Relaxed crystal structures

Sc15IrGe32 (Cm), relaxed in r2SCAN:
{"group": "Cm", "cell": {"a": 15.367, "b": 15.082, "c": 9.503, "beta": 127.27}, "sites": [["Sc", "2a", 0, 0, 0], ["Sc", "2a", 0.25, 0, 0], ["Sc", "2a", 0.4999, 0, 0.9985], ["Sc", "4b", 0.1542, 0.3744, 0.4086], ["Sc", "4b", 0.1553, 0.1257, 0.4138], ["Sc", "4b", 0.249, 0.2485, 0.9979], ["Sc", "4b", 0.4041, 0.1271, 0.4099], ["Sc", "4b", 0.4073, 0.3738, 0.4182], ["Sc", "4b", 0.4997, 0.2501, 0.9982], ["Ir", "2a", 0.7209, 0, 0.9313], ["Ge", "2a", 0.018, 0, 0.7148], ["Ge", "2a", 0.2464, 0, 0.3209], ["Ge", "2a", 0.2675, 0, 0.7131], ["Ge", "2a", 0.4924, 0, 0.3128], ["Ge", "2a", 0.5093, 0, 0.6959], ["Ge", "2a", 0.7523, 0, 0.3373], ["Ge", "2a", 0.763, 0, 0.7001], ["Ge", "2a", 0.9981, 0, 0.3282], ["Ge", "4b", 0.0188, 0.2512, 0.7143], ["Ge", "4b", 0.1355, 0.3743, 0.6951], ["Ge", "4b", 0.1382, 0.1244, 0.7019], ["Ge", "4b", 0.1607, 0.1245, 0.097], ["Ge", "4b", 0.167, 0.3835, 0.0927], ["Ge", "4b", 0.2431, 0.2518, 0.3105], ["Ge", "4b", 0.2654, 0.2512, 0.7095], ["Ge", "4b", 0.3882, 0.375, 0.7056], ["Ge", "4b", 0.3901, 0.1255, 0.7037], ["Ge", "4b", 0.4012, 0.3825, 0.0892], ["Ge", "4b", 0.4101, 0.1252, 0.0921], ["Ge", "4b", 0.4907, 0.2518, 0.3097]]}

Sc15SnGe32 (Cm), relaxed in r2SCAN:
{"group": "Cm", "cell": {"a": 15.499, "b": 15.175, "c": 9.584, "beta": 127.11}, "sites": [["Sc", "2a", 0, 0, 0], ["Sc", "2a", 0.2488, 0, 0.0012], ["Sc", "2a", 0.4991, 0, 0.0004], ["Sc", "4b", 0.1526, 0.3748, 0.4125], ["Sc", "4b", 0.1562, 0.1241, 0.4189], ["Sc", "4b", 0.2496, 0.2522, 0.0028], ["Sc", "4b", 0.402, 0.1254, 0.4092], ["Sc", "4b", 0.4073, 0.3734, 0.4205], ["Sc", "4b", 0.4988, 0.2499, 0.0008], ["Sn", "2a", 0.7222, 0, 0.9458], ["Ge", "2a", 0.0011, 0, 0.3382], ["Ge", "2a", 0.0187, 0, 0.7161], ["Ge", "2a", 0.2404, 0, 0.3125], ["Ge", "2a", 0.2665, 0, 0.7149], ["Ge", "2a", 0.4901, 0, 0.3098], ["Ge", "2a", 0.4945, 0, 0.6852], ["Ge", "2a", 0.7533, 0, 0.3441], ["Ge", "2a", 0.7677, 0, 0.6881], ["Ge", "4b", 0.0176, 0.2516, 0.7168], ["Ge", "4b", 0.1288, 0.3652, 0.6814], ["Ge", "4b", 0.1386, 0.1254, 0.7066], ["Ge", "4b", 0.1602, 0.1264, 0.0973], ["Ge", "4b", 0.1665, 0.3762, 0.1169], ["Ge", "4b", 0.2458, 0.2487, 0.3257], ["Ge", "4b", 0.2665, 0.2512, 0.7136], ["Ge", "4b", 0.3887, 0.1251, 0.7072], ["Ge", "4b", 0.3903, 0.374, 0.7093], ["Ge", "4b", 0.4083, 0.1259, 0.0929], ["Ge", "4b", 0.415, 0.3783, 0.1109], ["Ge", "4b", 0.4926, 0.2496, 0.3168]]}

Sc15RuGe32 (Cm), relaxed in r2SCAN:
{"group": "Cm", "cell": {"a": 15.354, "b": 15.093, "c": 9.478, "beta": 127.41}, "sites": [["Sc", "2a", 0, 0, 0], ["Sc", "2a", 0.2504, 0, 0.9988], ["Sc", "2a", 0.5005, 0, 0.9978], ["Sc", "4b", 0.0007, 0.2501, 0.0006], ["Sc", "4b", 0.0953, 0.1265, 0.5871], ["Sc", "4b", 0.0948, 0.3751, 0.5839], ["Sc", "4b", 0.2515, 0.2477, 0.0009], ["Sc", "4b", 0.3465, 0.1259, 0.587], ["Sc", "4b", 0.3463, 0.3741, 0.5896], ["Ru", "2a", 0.7671, 0, 0.0435], ["Ge", "2a", 0.0077, 0, 0.6854], ["Ge", "2a", 0.2341, 0, 0.2878], ["Ge", "2a", 0.2533, 0, 0.6759], ["Ge", "2a", 0.4827, 0, 0.2845], ["Ge", "2a", 0.5072, 0, 0.6796], ["Ge", "2a", 0.7369, 0, 0.2947], ["Ge", "2a", 0.7515, 0, 0.6701], ["Ge", "2a", 0.9842, 0, 0.2937], ["Ge", "4b", 0.0095, 0.2515, 0.6874], ["Ge", "4b", 0.0903, 0.125, 0.9069], ["Ge", "4b", 0.0997, 0.3804, 0.9141], ["Ge", "4b", 0.1108, 0.1252, 0.2961], ["Ge", "4b", 0.1124, 0.375, 0.2941], ["Ge", "4b", 0.235, 0.2508, 0.2898], ["Ge", "4b", 0.2566, 0.2516, 0.6865], ["Ge", "4b", 0.3355, 0.3815, 0.9094], ["Ge", "4b", 0.3395, 0.1242, 0.9013], ["Ge", "4b", 0.3616, 0.3762, 0.2962], ["Ge", "4b", 0.363, 0.1245, 0.2977], ["Ge", "4b", 0.4822, 0.2511, 0.2855]]}

SrSc15Ge32 (Cm), relaxed in r2SCAN:
{"group": "Cm", "cell": {"a": 15.568, "b": 15.225, "c": 9.608, "beta": 127.41}, "sites": [["Sr", "2a", 0, 0, 0], ["Sc", "2a", 0.247, 0, 0.9937], ["Sc", "2a", 0.498, 0, 0.9946], ["Sc", "2a", 0.7467, 0, 0.9959], ["Sc", "4b", 0.0902, 0.376, 0.5777], ["Sc", "4b", 0.0942, 0.1249, 0.5815], ["Sc", "4b", 0.2478, 0.2498, 0.996], ["Sc", "4b", 0.3417, 0.3746, 0.581], ["Sc", "4b", 0.3444, 0.1246, 0.5861], ["Sc", "4b", 0.4963, 0.2507, 0.9917], ["Ge", "2a", 0.0018, 0, 0.6672], ["Ge", "2a", 0.2445, 0, 0.2999], ["Ge", "2a", 0.2552, 0, 0.6812], ["Ge", "2a", 0.4797, 0, 0.2817], ["Ge", "2a", 0.5059, 0, 0.6824], ["Ge", "2a", 0.7301, 0, 0.2827], ["Ge", "2a", 0.7472, 0, 0.6673], ["Ge", "2a", 0.9771, 0, 0.2969], ["Ge", "4b", 0.0839, 0.129, 0.8796], ["Ge", "4b", 0.0856, 0.3736, 0.8967], ["Ge", "4b", 0.1089, 0.3745, 0.2916], ["Ge", "4b", 0.115, 0.1319, 0.3065], ["Ge", "4b", 0.2298, 0.2492, 0.2822], ["Ge", "4b", 0.2514, 0.2486, 0.6739], ["Ge", "4b", 0.3261, 0.3724, 0.8849], ["Ge", "4b", 0.3369, 0.1254, 0.8998], ["Ge", "4b", 0.3585, 0.1247, 0.2904], ["Ge", "4b", 0.3578, 0.3748, 0.2917], ["Ge", "4b", 0.4807, 0.2507, 0.2824], ["Ge", "4b", 0.4996, 0.2481, 0.6643]]}

YSc15Ge32 (Cm), relaxed in r2SCAN:
{"group": "Cm", "cell": {"a": 15.491, "b": 15.175, "c": 9.56, "beta": 127.42}, "sites": [["Y", "2a", 0, 0, 0], ["Sc", "2a", 0.2497, 0, 0], ["Sc", "2a", 0.5003, 0, 0.0006], ["Sc", "2a", 0.7502, 0, 0.001], ["Sc", "4b", 0.0939, 0.375, 0.5857], ["Sc", "4b", 0.0958, 0.1252, 0.5877], ["Sc", "4b", 0.2503, 0.2499, 0.001], ["Sc", "4b", 0.3447, 0.3747, 0.5865], ["Sc", "4b", 0.3461, 0.1246, 0.5895], ["Sc", "4b", 0.4996, 0.2508, 0.9995], ["Ge", "2a", 0.0052, 0, 0.6776], ["Ge", "2a", 0.2389, 0, 0.2967], ["Ge", "2a", 0.2566, 0, 0.6845], ["Ge", "2a", 0.483, 0, 0.2892], ["Ge", "2a", 0.5076, 0, 0.6864], ["Ge", "2a", 0.7334, 0, 0.2897], ["Ge", "2a", 0.7519, 0, 0.6762], ["Ge", "2a", 0.9832, 0, 0.2955], ["Ge", "4b", 0.0046, 0.251, 0.6785], ["Ge", "4b", 0.089, 0.1271, 0.8969], ["Ge", "4b", 0.0893, 0.3744, 0.9053], ["Ge", "4b", 0.1112, 0.3748, 0.2971], ["Ge", "4b", 0.1138, 0.1271, 0.3032], ["Ge", "4b", 0.2335, 0.2498, 0.2902], ["Ge", "4b", 0.2548, 0.2493, 0.6807], ["Ge", "4b", 0.3334, 0.3734, 0.8973], ["Ge", "4b", 0.3395, 0.1252, 0.9051], ["Ge", "4b", 0.3614, 0.1248, 0.2974], ["Ge", "4b", 0.3615, 0.375, 0.298], ["Ge", "4b", 0.4837, 0.2502, 0.2895]]}

Sc15NbGe32 (Cm), relaxed in r2SCAN:
{"group": "Cm", "cell": {"a": 15.372, "b": 15.123, "c": 9.479, "beta": 127.45}, "sites": [["Sc", "2a", 0, 0, 0], ["Sc", "2a", 0.2504, 0, 0.9993], ["Sc", "2a", 0.5013, 0, 0.9984], ["Sc", "4b", 0.0011, 0.2501, 0.0004], ["Sc", "4b", 0.0957, 0.1248, 0.5867], ["Sc", "4b", 0.0961, 0.3757, 0.5864], ["Sc", "4b", 0.2511, 0.2487, 0.001], ["Sc", "4b", 0.3458, 0.374, 0.5887], ["Sc", "4b", 0.3473, 0.126, 0.5886], ["Nb", "2a", 0.7538, 0, 0.0081], ["Ge", "2a", 0.006, 0, 0.6824], ["Ge", "2a", 0.2357, 0, 0.2924], ["Ge", "2a", 0.2563, 0, 0.6803], ["Ge", "2a", 0.4844, 0, 0.2894], ["Ge", "2a", 0.5087, 0, 0.6835], ["Ge", "2a", 0.7362, 0, 0.2915], ["Ge", "2a", 0.7564, 0, 0.6846], ["Ge", "2a", 0.983, 0, 0.2897], ["Ge", "4b", 0.0086, 0.2505, 0.684], ["Ge", "4b", 0.0902, 0.1248, 0.9054], ["Ge", "4b", 0.0945, 0.3767, 0.911], ["Ge", "4b", 0.112, 0.1251, 0.2965], ["Ge", "4b", 0.1116, 0.3748, 0.2951], ["Ge", "4b", 0.235, 0.2501, 0.2907], ["Ge", "4b", 0.2568, 0.2506, 0.6857], ["Ge", "4b", 0.3404, 0.1244, 0.9051], ["Ge", "4b", 0.3411, 0.3767, 0.9124], ["Ge", "4b", 0.3607, 0.3768, 0.2938], ["Ge", "4b", 0.362, 0.1249, 0.2962], ["Ge", "4b", 0.4846, 0.2504, 0.2905]]}

Sc15PdGe32 (Cm), relaxed in r2SCAN:
{"group": "Cm", "cell": {"a": 15.444, "b": 15.115, "c": 9.504, "beta": 127.37}, "sites": [["Sc", "2a", 0, 0, 0], ["Sc", "2a", 0.2493, 0, 0.9976], ["Sc", "2a", 0.4996, 0, 0.9985], ["Sc", "4b", 0.0932, 0.3737, 0.5836], ["Sc", "4b", 0.0961, 0.1269, 0.5901], ["Sc", "4b", 0.2501, 0.2495, 0.9992], ["Sc", "4b", 0.3441, 0.1247, 0.5843], ["Sc", "4b", 0.3457, 0.3754, 0.5896], ["Sc", "4b", 0.4992, 0.2502, 0.999], ["Pd", "2a", 0.7881, 0, 0.0686], ["Ge", "2a", 0.0078, 0, 0.687], ["Ge", "2a", 0.2325, 0, 0.2852], ["Ge", "2a", 0.2537, 0, 0.6784], ["Ge", "2a", 0.4818, 0, 0.2845], ["Ge", "2a", 0.5029, 0, 0.6745], ["Ge", "2a", 0.7347, 0, 0.2963], ["Ge", "2a", 0.748, 0, 0.6629], ["Ge", "2a", 0.9976, 0, 0.3092], ["Ge", "4b", 0.0062, 0.2508, 0.6841], ["Ge", "4b", 0.0896, 0.1256, 0.9066], ["Ge", "4b", 0.0938, 0.3794, 0.9037], ["Ge", "4b", 0.1098, 0.1256, 0.2942], ["Ge", "4b", 0.1107, 0.3744, 0.2931], ["Ge", "4b", 0.2343, 0.2515, 0.2885], ["Ge", "4b", 0.2559, 0.251, 0.6844], ["Ge", "4b", 0.3335, 0.3806, 0.9014], ["Ge", "4b", 0.3389, 0.1247, 0.9022], ["Ge", "4b", 0.3614, 0.1245, 0.2964], ["Ge", "4b", 0.3656, 0.3727, 0.3066], ["Ge", "4b", 0.4814, 0.2511, 0.2848]]}

Sc15CoGe32 (Cm), relaxed in r2SCAN:
{"group": "Cm", "cell": {"a": 15.378, "b": 15.104, "c": 9.482, "beta": 127.38}, "sites": [["Sc", "2a", 0, 0, 0], ["Sc", "2a", 0.2503, 0, 0], ["Sc", "2a", 0.5003, 0, 0.9984], ["Sc", "4b", 0.0001, 0.25, 0.9989], ["Sc", "4b", 0.1538, 0.1248, 0.4109], ["Sc", "4b", 0.1543, 0.3753, 0.4092], ["Sc", "4b", 0.2494, 0.2482, 0.9979], ["Sc", "4b", 0.4045, 0.1267, 0.4106], ["Sc", "4b", 0.4055, 0.3742, 0.4137], ["Co", "2a", 0.725, 0, 0.9362], ["Ge", "2a", 0.0171, 0, 0.7121], ["Ge", "2a", 0.2465, 0, 0.3213], ["Ge", "2a", 0.2663, 0, 0.7099], ["Ge", "2a", 0.4932, 0, 0.3152], ["Ge", "2a", 0.5138, 0, 0.7039], ["Ge", "2a", 0.7485, 0, 0.3254], ["Ge", "2a", 0.7645, 0, 0.707], ["Ge", "2a", 0.9934, 0, 0.3187], ["Ge", "4b", 0.0174, 0.2511, 0.7118], ["Ge", "4b", 0.1378, 0.1245, 0.7009], ["Ge", "4b", 0.1381, 0.3756, 0.7013], ["Ge", "4b", 0.1606, 0.1244, 0.096], ["Ge", "4b", 0.1657, 0.3814, 0.0891], ["Ge", "4b", 0.2425, 0.2516, 0.3107], ["Ge", "4b", 0.2649, 0.2508, 0.7071], ["Ge", "4b", 0.388, 0.375, 0.704], ["Ge", "4b", 0.3896, 0.1252, 0.7029], ["Ge", "4b", 0.4011, 0.3803, 0.087], ["Ge", "4b", 0.4107, 0.1249, 0.0926], ["Ge", "4b", 0.4918, 0.2513, 0.3113]]}
